Relaxed crystal structures

Au2WSiTe5 (P-4m2), relaxed in r2SCAN+rVV10:
{"group": "P-4m2", "cell": {"a": 3.648, "c": 17.178}, "sites": [["Au", "2g", 0, 0.5, 0.3789], ["W", "1a", 0, 0, 0], ["Si", "1b", 0.5, 0.5, 0], ["Te", "1c", 0.5, 0.5, 0.5], ["Te", "2g", 0, 0.5, 0.1263], ["Te", "2g", 0, 0.5, 0.6942]]}

Au2WSiTe5 (P-1), relaxed in r2SCAN+rVV10:
{"group": "P-1", "cell": {"a": 7.031, "b": 7.281, "c": 22.809, "alpha": 86.79, "beta": 91.51, "gamma": 119.39}, "sites": [["W", "2i", 0.2126, 0.1771, 0.0043], ["W", "2i", 0.7141, 0.1766, 0.0053], ["Te", "2i", 0.9133, 0.0628, 0.0914], ["Te", "2i", 0.4096, 0.0606, 0.0902], ["Te", "2i", 0.4104, 0.5626, 0.0633], ["Te", "2i", 0.9136, 0.5639, 0.063], ["Te", "2i", 0.0337, 0.0917, 0.2812], ["Te", "2i", 0.3763, 0.7876, 0.2478], ["Te", "2i", 0.6571, 0.4302, 0.2084], ["Te", "2i", 0.3185, -0.0114, 0.4329], ["Te", "2i", 0.6717, 0.6765, 0.4243], ["Te", "2i", 0.9873, 0.3316, 0.4345], ["Si", "2i", 0.4166, 0.1359, 0.2807], ["Si", "2i", 1.0005, 0.0223, 0.3924], ["Au", "2i", 0.6474, 0.6378, 0.3046], ["Au", "2i", -0.0253, 0.5099, 0.2874], ["Au", "2i", 0.2998, 0.6429, 0.3674], ["Au", "2i", 0.6444, 0.2647, 0.3637]]}

Au2SiTe3 (P1), no spin, relaxed in r2SCAN+rVV10:
{"group": "P1", "cell": {"a": 7.16, "b": 7.41, "c": 7.652, "alpha": 93.41, "beta": 92.11, "gamma": 120.96}, "sites": [["Te", "1a", 0.01, 0, 0.275], ["Te", "1a", 0.3255, 0.6631, 0.2182], ["Te", "1a", 0.6078, 0.305, 0.1191], ["Te", "1a", 0.2858, -0.0761, 0.7443], ["Te", "1a", 0.6648, 0.6192, 0.7569], ["Te", "1a", 0.9787, 0.2592, 0.7551], ["Si", "1a", 0.375, 0.0223, 0.3105], ["Si", "1a", 0.9625, -0.0686, 0.6127], ["Au", "1a", 0.6791, 0.6259, 0.3906], ["Au", "1a", -0.0645, 0.4163, 0.3554], ["Au", "1a", 0.2928, 0.5496, 0.5725], ["Au", "1a", 0.6167, 0.1821, 0.5646]]}

Au2WSiTe5 (P-1), relaxed in r2SCAN+rVV10:
{"group": "P-1", "cell": {"a": 7.137, "b": 7.1, "c": 23.322, "alpha": 84.99, "beta": 84.97, "gamma": 120.48}, "sites": [["W", "2i", 0.2119, 0.1758, 0.0048], ["W", "2i", 0.7119, 0.1738, 0.0049], ["Te", "2i", 0.8645, 0.0293, 0.0905], ["Te", "2i", 0.3657, 0.0329, 0.0906], ["Te", "2i", 0.3753, 0.5421, 0.0631], ["Te", "2i", 0.8763, 0.5401, 0.0641], ["Te", "2i", 1.0357, 0.7015, 0.2397], ["Te", "2i", 0.4504, 0.4582, 0.2248], ["Te", "2i", 0.7181, 0.1279, 0.2387], ["Te", "2i", 0.7488, 0.7104, 0.38], ["Te", "2i", 0.3758, 0.0141, 0.3991], ["Te", "2i", 1.0671, 0.313, 0.4147], ["Si", "2i", 0.3868, 0.7337, 0.2673], ["Si", "2i", 0.3886, 0.6848, 0.3664], ["Au", "2i", 0.0645, 0.0839, 0.2514], ["Au", "2i", 0.7011, 0.3683, 0.3225], ["Au", "2i", 0.2762, 0.323, 0.5066], ["Au", "1f", 0.5, 0, 0.5], ["Au", "1g", 0, 0.5, 0.5]]}

AuSiTe (Pbcn), no spin, relaxed in r2SCAN+rVV10:
{"group": "Pbcn", "cell": {"a": 15.213, "b": 6.239, "c": 6.278}, "sites": [["Au", "8d", 0.1116, 0.271, 0.1372], ["Si", "8d", 0.4241, 0.1183, 0.2806], ["Te", "8d", 0.3394, 0.3639, 0.0273]]}

Au2SiTe3 (P21/c), no spin, relaxed in r2SCAN+rVV10:
{"group": "P2_1/c", "cell": {"a": 6.403, "b": 17.308, "c": 5.938, "beta": 87.13}, "sites": [["Au", "4e", 0.5899, 0.3828, 0.1363], ["Au", "4e", 0.117, 0.3871, 0.6631], ["Si", "4e", 0.2379, 0.4097, 0.0317], ["Te", "4e", 0.7517, 0.4576, 0.7693], ["Te", "4e", -0.0304, 0.3305, 0.2667], ["Te", "4e", 0.4598, 0.3096, 0.5165]]}

Au2WSiTe5 (P-1), relaxed in r2SCAN+rVV10:
{"group": "P-1", "cell": {"a": 6.584, "b": 6.385, "c": 23.677, "alpha": 90.58, "beta": 91.36, "gamma": 89.78}, "sites": [["W", "2i", 0.1254, 0.1796, 0.0032], ["W", "2i", 0.6261, 0.1806, 0.0033], ["Te", "2i", 0.8843, 0.0789, 0.0889], ["Te", "2i", 0.3831, 0.0831, 0.0882], ["Te", "2i", 0.13, 0.5676, 0.0636], ["Te", "2i", 0.6309, 0.5684, 0.0641], ["Te", "2i", 0.6213, 0.2511, 0.2328], ["Te", "2i", 0.3652, 0.7523, 0.2124], ["Au", "2i", 0.7381, 0.6403, 0.2598], ["Au", "2i", 0.2514, 0.1111, 0.2643], ["Te", "2i", 0.8684, 0.0079, 0.3022], ["Te", "2i", 0.1252, 0.5093, 0.2819], ["Te", "2i", 0.3598, 0.0191, 0.4031], ["Te", "2i", 0.6191, 0.5202, 0.4038], ["Au", "2i", 0.2129, 0.6301, 0.4287], ["Au", "2i", 0.7681, 0.1303, 0.43], ["Si", "2i", 0.1057, 0.2759, 0.4502], ["Si", "2i", 0.8797, 0.7738, 0.4516]]}

AuWSiTe3 (P-1), no spin, relaxed in r2SCAN+rVV10:
{"group": "P-1", "cell": {"a": 6.608, "b": 6.322, "c": 15.351, "alpha": 96.26, "beta": 91.09, "gamma": 90.08}, "sites": [["W", "2i", 0.1246, 0.1809, 0.0046], ["W", "2i", 0.6258, 0.1817, 0.0066], ["Te", "2i", 0.8831, 0.1169, 0.1387], ["Te", "2i", 0.379, 0.1101, 0.1367], ["Te", "2i", 0.1295, 0.5929, 0.0994], ["Te", "2i", 0.6287, 0.5935, 0.0996], ["Te", "2i", 0.6208, -0.0207, 0.355], ["Te", "2i", 0.3627, 0.4815, 0.3522], ["Au", "2i", 0.7689, 0.6005, 0.3936], ["Au", "2i", 0.2187, 0.1024, 0.3939], ["Si", "2i", 0.8844, 0.2522, 0.4237], ["Si", "2i", 0.1062, 0.752, 0.4229]]}

Au2WSiTe5 (P-1), relaxed in r2SCAN+rVV10:
{"group": "P-1", "cell": {"a": 6.516, "b": 6.361, "c": 46.915, "alpha": 83.65, "beta": 88.76, "gamma": 90.25}, "sites": [["W", "2i", 0.2377, -0.0054, 0.081], ["W", "2i", 0.7368, -0.0054, 0.0806], ["W", "2i", -0.0122, 0.6362, 0.0776], ["W", "2i", 0.4878, 0.6367, 0.0775], ["Te", "2i", -0.0212, 0.8568, 0.1241], ["Te", "2i", 0.481, 0.8528, 0.1244], ["Te", "2i", 0.2321, 0.3547, 0.1122], ["Te", "2i", 0.7312, 0.3534, 0.1119], ["Te", "2i", 0.2449, 0.7763, 0.034], ["Te", "2i", 0.7455, 0.775, 0.0339], ["Te", "2i", -0.0066, 0.2773, 0.0466], ["Te", "2i", 0.4924, 0.2772, 0.0465], ["Te", "2i", 0.2051, 0.9761, 0.1953], ["Te", "2i", 0.9469, 0.4733, 0.1941], ["Au", "2i", 0.3473, 0.5753, 0.2081], ["Au", "2i", 0.7998, 1.0748, 0.2081], ["Si", "2i", 0.4613, 0.2131, 0.218], ["Si", "2i", 0.6868, 0.7099, 0.2175], ["Si", "2i", 0.6748, 0.6183, 0.2675], ["Si", "2i", 0.4559, 0.1248, 0.268], ["Au", "2i", 0.7876, 0.2604, 0.2807], ["Au", "2i", 0.3437, 0.7584, 0.279], ["Te", "2i", 0.9329, 0.8584, 0.2905], ["Te", "2i", 0.1996, 0.3533, 0.2934], ["Au", "2i", 0.0234, 0.675, 0.3454], ["Te", "2i", 0.3243, 0.96, 0.3486], ["Te", "2i", 0.7091, 0.394, 0.3461], ["Au", "2i", 0.5778, 0.7621, 0.3882], ["Te", "2i", 0.8259, 0.0978, 0.3913], ["Te", "2i", 0.2473, 0.4968, 0.3898], ["Au", "2i", 0.111, 0.9095, 0.4422], ["Te", "2i", 0.4781, 0.136, 0.4342], ["Te", "2i", 0.8806, 0.5914, 0.4279], ["Au", "2i", 0.7224, 0.9663, 0.4788], ["Te", "2i", 0.0489, 0.2314, 0.4778], ["Te", "2i", 0.4721, 0.6359, 0.4744]]}

Au2WSiTe5 (P-1), relaxed in r2SCAN+rVV10:
{"group": "P-1", "cell": {"a": 6.935, "b": 7.235, "c": 23.304, "alpha": 90.73, "beta": 97.85, "gamma": 119.71}, "sites": [["W", "2i", 0.2164, 0.1786, 0.005], ["W", "2i", 0.7155, 0.1785, 0.0049], ["Te", "2i", 0.9684, 0.1086, 0.0911], ["Te", "2i", 0.4686, 0.1078, 0.0912], ["Te", "2i", 0.4519, 0.5954, 0.064], ["Te", "2i", 0.9501, 0.5951, 0.0611], ["Te", "2i", 0.9702, 0.5767, 0.2134], ["Te", "2i", 0.3724, 0.3238, 0.2382], ["Te", "2i", 0.6454, -0.0437, 0.2719], ["Te", "2i", 0.5966, 0.6625, 0.4349], ["Te", "2i", 0.2918, 1.0012, 0.4182], ["Te", "2i", -0.0536, 0.3279, 0.4582], ["Si", "2i", 0.2998, 0.6022, 0.2812], ["Si", "2i", 0.6161, 0.3444, 0.396], ["Au", "2i", 0.1746, 0.5302, 0.3715], ["Au", "2i", 0.7651, 0.4233, 0.3084], ["Au", "2i", 0.0264, -0.0493, 0.2539], ["Au", "2i", 0.9052, 0.9489, 0.3664]]}

Au2WSiTe5 (P1), relaxed in r2SCAN+rVV10:
{"group": "P1", "cell": {"a": 6.626, "b": 6.365, "c": 22.887, "alpha": 86.19, "beta": 89.67, "gamma": 89.92}, "sites": [["W", "1a", 0.125, 0.98, 0.005], ["W", "1a", 0.6255, 0.9823, 0.0053], ["W", "1a", 0.8755, 0.6245, 0.9978], ["W", "1a", 0.3753, 0.6219, 0.9979], ["Te", "1a", 0.8728, 0.8589, 0.0936], ["Te", "1a", 0.3743, 0.8564, 0.0926], ["Te", "1a", 0.1237, 0.352, 0.0674], ["Te", "1a", 0.6248, 0.3548, 0.0678], ["Te", "1a", 0.1284, 0.7438, 0.9093], ["Te", "1a", 0.6258, 0.7497, 0.9103], ["Te", "1a", 0.8764, 0.252, 0.9356], ["Te", "1a", 0.3762, 0.2499, 0.9351], ["Au", "1a", 1.0292, 0.9861, 0.271], ["Au", "1a", 0.5514, 0.5292, 0.273], ["Te", "1a", 0.4368, 0.1297, 0.2347], ["Te", "1a", 0.1739, 0.6349, 0.2293], ["Si", "1a", 0.6734, 0.8791, 0.2972], ["Te", "1a", 0.9248, 0.3692, 0.301], ["Au", "1a", 0.6297, -0.0645, 0.4041], ["Au", "1a", 1.0615, 0.4072, 0.4428], ["Te", "1a", 0.441, 0.3166, 0.39], ["Te", "1a", 0.184, 0.8171, 0.3952], ["Te", "1a", 0.6631, 0.5555, 0.463], ["Si", "1a", 0.9436, 0.0336, 0.4563], ["Au", "1a", 0.4151, 0.3894, 0.5972], ["Au", "1a", -0.0199, 0.8791, 0.5598], ["Te", "1a", 0.6002, 0.7631, 0.6134], ["Te", "1a", 0.8593, 0.2669, 0.6073], ["Te", "1a", 0.3795, 0.0359, 0.5396], ["Si", "1a", 0.0989, 0.5126, 0.5462], ["Au", "1a", 0.0148, 0.3811, 0.7307], ["Au", "1a", 0.4895, -0.0795, 0.7295], ["Te", "1a", 0.6053, 0.4987, 0.7676], ["Te", "1a", 0.8609, 0.0182, 0.7748], ["Si", "1a", 0.3678, 0.2828, 0.7043], ["Te", "1a", 0.1136, 0.7804, 0.7035]]}

Au2WSiTe5 (P-1), relaxed in r2SCAN+rVV10:
{"group": "P-1", "cell": {"a": 7.011, "b": 7.182, "c": 23.098, "alpha": 94.67, "beta": 92.38, "gamma": 119.23}, "sites": [["W", "2i", 0.2168, 0.1795, 0.0045], ["W", "2i", 0.7152, 0.1804, 0.0043], ["Te", "2i", 0.9474, 0.1209, 0.09], ["Te", "2i", 0.4482, 0.1192, 0.0904], ["Te", "2i", 0.4338, 0.5997, 0.064], ["Te", "2i", 0.9342, 0.6019, 0.0639], ["Te", "2i", 0.6356, -0.1142, 0.2371], ["Te", "2i", 0.2881, 0.2395, 0.2436], ["Te", "2i", 0.9357, 0.5348, 0.2407], ["Si", "2i", 0.6363, 0.5806, 0.2906], ["Si", "2i", -0.0378, 0.2389, 0.291], ["Au", "2i", 0.3025, -0.0936, 0.2958], ["Te", "2i", 0.6373, 0.6781, 0.3972], ["Te", "2i", -0.0851, 0.2343, 0.3977], ["Te", "2i", 0.3425, 0.9627, 0.4152], ["Au", "2i", 0.6551, 0.312, 0.5003], ["Au", "2i", 1.0319, 0.3643, 0.5568], ["Au", "2i", 0.6913, 0.685, 0.5573]]}

Au2WSiTe5 (P-1), relaxed in r2SCAN+rVV10:
{"group": "P-1", "cell": {"a": 6.721, "b": 7.079, "c": 24.688, "alpha": 83.06, "beta": 99.77, "gamma": 119.16}, "sites": [["W", "2i", 0.2161, 0.1798, 0.0038], ["W", "2i", 0.7171, 0.1779, 0.0042], ["Te", "2i", 0.9584, 0.0606, 0.0868], ["Te", "2i", 0.4582, 0.0656, 0.0866], ["Te", "2i", 0.4412, 0.5593, 0.0623], ["Te", "2i", 0.9436, 0.5591, 0.0625], ["Si", "2i", 0.1376, -0.1117, 0.3318], ["Si", "2i", 0.7558, -0.1328, 0.3247], ["Te", "2i", 0.2448, -0.0891, 0.4359], ["Te", "2i", 0.6405, 0.8343, 0.2209], ["Au", "2i", 0.4324, 0.1961, 0.2894], ["Au", "2i", 0.129, 0.5866, 0.297], ["Au", "2i", 0.4609, 0.5587, 0.3671], ["Au", "2i", 0.7635, 0.1682, 0.3601], ["Te", "2i", 0.7557, 0.4968, 0.2233], ["Te", "2i", 0.1414, 0.3184, 0.2265], ["Te", "2i", 0.1389, 0.2549, 0.4333], ["Te", "2i", 0.7527, 0.4406, 0.4302]]}

Au2WSiTe5 (P-1), relaxed in r2SCAN+rVV10:
{"group": "P-1", "cell": {"a": 6.935, "b": 7.219, "c": 45.159, "alpha": 89.18, "beta": 89.52, "gamma": 119.1}, "sites": [["W", "2i", 0.7604, 0.5326, 0.0824], ["W", "2i", 0.2612, 0.5329, 0.0822], ["W", "2i", 0.3341, 0.1782, 0.0778], ["W", "2i", 0.8354, 0.179, 0.0776], ["Te", "2i", 0.454, 0.4272, 0.1262], ["Te", "2i", 0.9545, 0.4264, 0.1262], ["Te", "2i", 0.9545, 0.9233, 0.1127], ["Te", "2i", 0.4565, 0.9241, 0.1113], ["Te", "2i", 0.6396, 0.2827, 0.0339], ["Te", "2i", 0.1402, 0.2824, 0.0339], ["Te", "2i", 0.1406, 0.788, 0.0477], ["Te", "2i", 0.6419, 0.7881, 0.0477], ["Te", "2i", 0.3478, 0.8438, 0.1887], ["Te", "2i", 0.7356, 0.5802, 0.2014], ["Te", "2i", 0.981, 0.1976, 0.2175], ["Te", "2i", 0.8265, 0.8486, 0.2999], ["Te", "2i", 0.5297, 0.1899, 0.2926], ["Te", "2i", 0.156, 0.497, 0.3136], ["Si", "2i", 0.6319, 0.8423, 0.2229], ["Si", "2i", 0.87, 0.5401, 0.2817], ["Au", "2i", 0.4434, 0.733, 0.269], ["Au", "2i", 0.0786, 0.6502, 0.237], ["Au", "2i", 0.3794, 0.2044, 0.2088], ["Au", "2i", 0.1797, 0.1553, 0.2656], ["Te", "2i", 0.5667, 0.4776, 0.3648], ["Te", "2i", 0.8223, 0.0967, 0.3827], ["Te", "2i", 0.2084, 0.8056, 0.3572], ["Te", "2i", 0.6188, 0.6874, 0.4692], ["Te", "2i", 0.3592, 0.0632, 0.4506], ["Te", "2i", 0.969, 0.3461, 0.4777], ["Si", "2i", 0.4766, 0.7434, 0.3897], ["Si", "2i", 0.7054, 0.4169, 0.4451], ["Au", "2i", 0.9158, 0.5568, 0.4009], ["Au", "2i", 0.2647, 0.599, 0.4339], ["Au", "2i", 0.2456, 0.17, 0.3957], ["Au", "2i", 0.9366, -0.0072, 0.4378]]}

Au2WSiTe5 (P-1), relaxed in r2SCAN+rVV10:
{"group": "P-1", "cell": {"a": 7.005, "b": 7.074, "c": 45.929, "alpha": 86.15, "beta": 90.91, "gamma": 120.24}, "sites": [["W", "2i", 0.4032, 0.2931, 0.0778], ["W", "2i", 0.9054, 0.2926, 0.0777], ["W", "2i", 0.4046, 0.7936, 0.0779], ["W", "2i", 0.9041, 0.7938, 0.0778], ["Te", "2i", 0.5653, 0.1077, 0.1171], ["Te", "2i", 0.0636, 0.105, 0.1176], ["Te", "2i", 0.5635, 0.6053, 0.1173], ["Te", "2i", 0.0628, 0.6048, 0.117], ["Te", "2i", 0.5763, 0.1465, 0.0383], ["Te", "2i", 0.0764, 0.1459, 0.0382], ["Te", "2i", 0.5759, 0.6464, 0.0383], ["Te", "2i", 0.0765, 0.6466, 0.0383], ["Te", "2i", 0.3782, 0.7665, 0.1882], ["Te", "2i", 0.7565, 0.4938, 0.2005], ["Te", "2i", 1.006, 0.1151, 0.2155], ["Te", "2i", 0.8403, 0.7335, 0.2989], ["Te", "2i", 0.5375, 0.0743, 0.2901], ["Te", "2i", 0.1633, 0.3673, 0.3107], ["Si", "2i", 0.651, 0.7475, 0.2226], ["Si", "2i", 0.8903, 0.4323, 0.2797], ["Au", "2i", 0.4607, 0.6271, 0.2679], ["Au", "2i", 0.1002, 0.5594, 0.2356], ["Au", "2i", 0.3884, 0.11, 0.2108], ["Au", "2i", 0.1958, 0.0835, 0.2659], ["Te", "2i", 0.5453, 0.3476, 0.3666], ["Te", "2i", 0.8388, -0.0078, 0.3781], ["Te", "2i", 0.2092, 0.6914, 0.3537], ["Te", "2i", 0.6446, 0.6654, 0.4636], ["Te", "2i", 0.351, 0.0195, 0.4523], ["Te", "2i", 0.9793, 0.3201, 0.4783], ["Si", "2i", 0.474, 0.6354, 0.387], ["Si", "2i", 0.7177, 0.3747, 0.4446], ["Au", "2i", 0.915, 0.4689, 0.3995], ["Au", "2i", 0.2743, 0.5456, 0.4319], ["Au", "2i", 0.2136, -0.0291, 0.396], ["Au", "2i", 0.9658, 1.0571, 0.4355]]}

Au2WSiTe5 (P-1), relaxed in r2SCAN+rVV10:
{"group": "P-1", "cell": {"a": 7.029, "b": 7.24, "c": 23.822, "alpha": 82.45, "beta": 90.38, "gamma": 120.21}, "sites": [["W", "2i", 0.2122, 0.1734, 0.0051], ["W", "2i", 0.7109, 0.174, 0.0047], ["Te", "2i", 0.8869, 0.028, 0.0887], ["Te", "2i", 0.388, 0.0277, 0.0887], ["Te", "2i", 0.395, 0.54, 0.0623], ["Te", "2i", 0.8943, 0.542, 0.059], ["Te", "2i", 0.8388, 0.4157, 0.2067], ["Te", "2i", 0.1978, 0.1279, 0.2318], ["Te", "2i", 0.4679, 0.7247, 0.2852], ["Te", "2i", 0.2539, 0.3453, 0.4177], ["Te", "2i", 0.9324, 0.7408, 0.4197], ["Te", "2i", 0.574, 0.9958, 0.4436], ["Si", "2i", 0.1191, 0.3929, 0.2696], ["Si", "2i", 0.3224, 0.0639, 0.3823], ["Au", "2i", 0.8934, 0.2572, 0.3564], ["Au", "2i", 0.5393, 0.1787, 0.2964], ["Au", "2i", 0.8264, 0.7423, 0.2442], ["Au", "1b", 0, 0, 0.5], ["Au", "1g", 0, 0.5, 0.5]]}

Au2WSiTe5 (P-1), relaxed in r2SCAN+rVV10:
{"group": "P-1", "cell": {"a": 7.096, "b": 7.278, "c": 22.575, "alpha": 85.85, "beta": 93.94, "gamma": 119.13}, "sites": [["W", "2i", 0.216, 0.1759, 0.0049], ["W", "2i", 0.7147, 0.1771, 0.0046], ["Te", "2i", 0.9306, 0.0676, 0.0915], ["Te", "2i", 0.4297, 0.0653, 0.0918], ["Te", "2i", 0.421, 0.5643, 0.0643], ["Te", "2i", 0.9189, 0.5652, 0.0626], ["Te", "2i", 0.7002, 0.7606, 0.2437], ["Te", "2i", 0.0766, 0.5291, 0.2214], ["Te", "2i", 0.3648, 0.1488, 0.261], ["Te", "2i", -0.0727, 0.1531, 0.4269], ["Te", "2i", 0.5625, 0.3931, 0.4454], ["Te", "2i", 0.2727, 0.7754, 0.4068], ["Si", "2i", 0.3491, 0.4711, 0.2845], ["Si", "2i", 0.2758, 0.4441, 0.3857], ["Au", "2i", 0.7752, 0.1475, 0.2494], ["Au", "2i", -0.1267, 0.7726, 0.4176], ["Au", "2i", 0.6299, 0.1857, 0.3555], ["Au", "2i", 0.0174, 0.7445, 0.31]]}

Au2SiTe3 (P-1), no spin, relaxed in r2SCAN+rVV10:
{"group": "P-1", "cell": {"a": 6.809, "b": 7.305, "c": 7.49, "alpha": 94.3, "beta": 94.02, "gamma": 116.68}, "sites": [["Te", "2i", 0.083, 0.1566, 0.312], ["Te", "2i", 0.8151, 0.5247, 0.2078], ["Te", "2i", 0.4527, 0.8297, 0.3657], ["Si", "2i", 0.1433, 0.8597, 0.1675], ["Au", "2i", 0.6919, 0.0363, 0.0991], ["Au", "2i", 0.3674, 0.4138, 0.1215]]}

Au2WSiTe5 (R3m), relaxed in r2SCAN+rVV10:
{"group": "R3m", "cell": {"a": 11.406, "c": 20.44}, "sites": [["Au", "9b", 0.0831, 0.9169, 0], ["Au", "9b", 0.1115, 0.8885, 0.7473], ["W", "9b", 0.0835, 0.9165, 0.4057], ["Si", "9b", 0.1062, 0.8938, 0.1113], ["Te", "3a", 0, 0, 0.1872], ["Te", "3a", 0, 0, 0.5092], ["Te", "3a", 0, 0, 0.8944], ["Te", "9b", 0.2147, 0.7853, 0.3429], ["Te", "9b", 0.2215, 0.7785, 0.9856], ["Te", "18c", 0.0047, 0.3494, 0.1545]]}
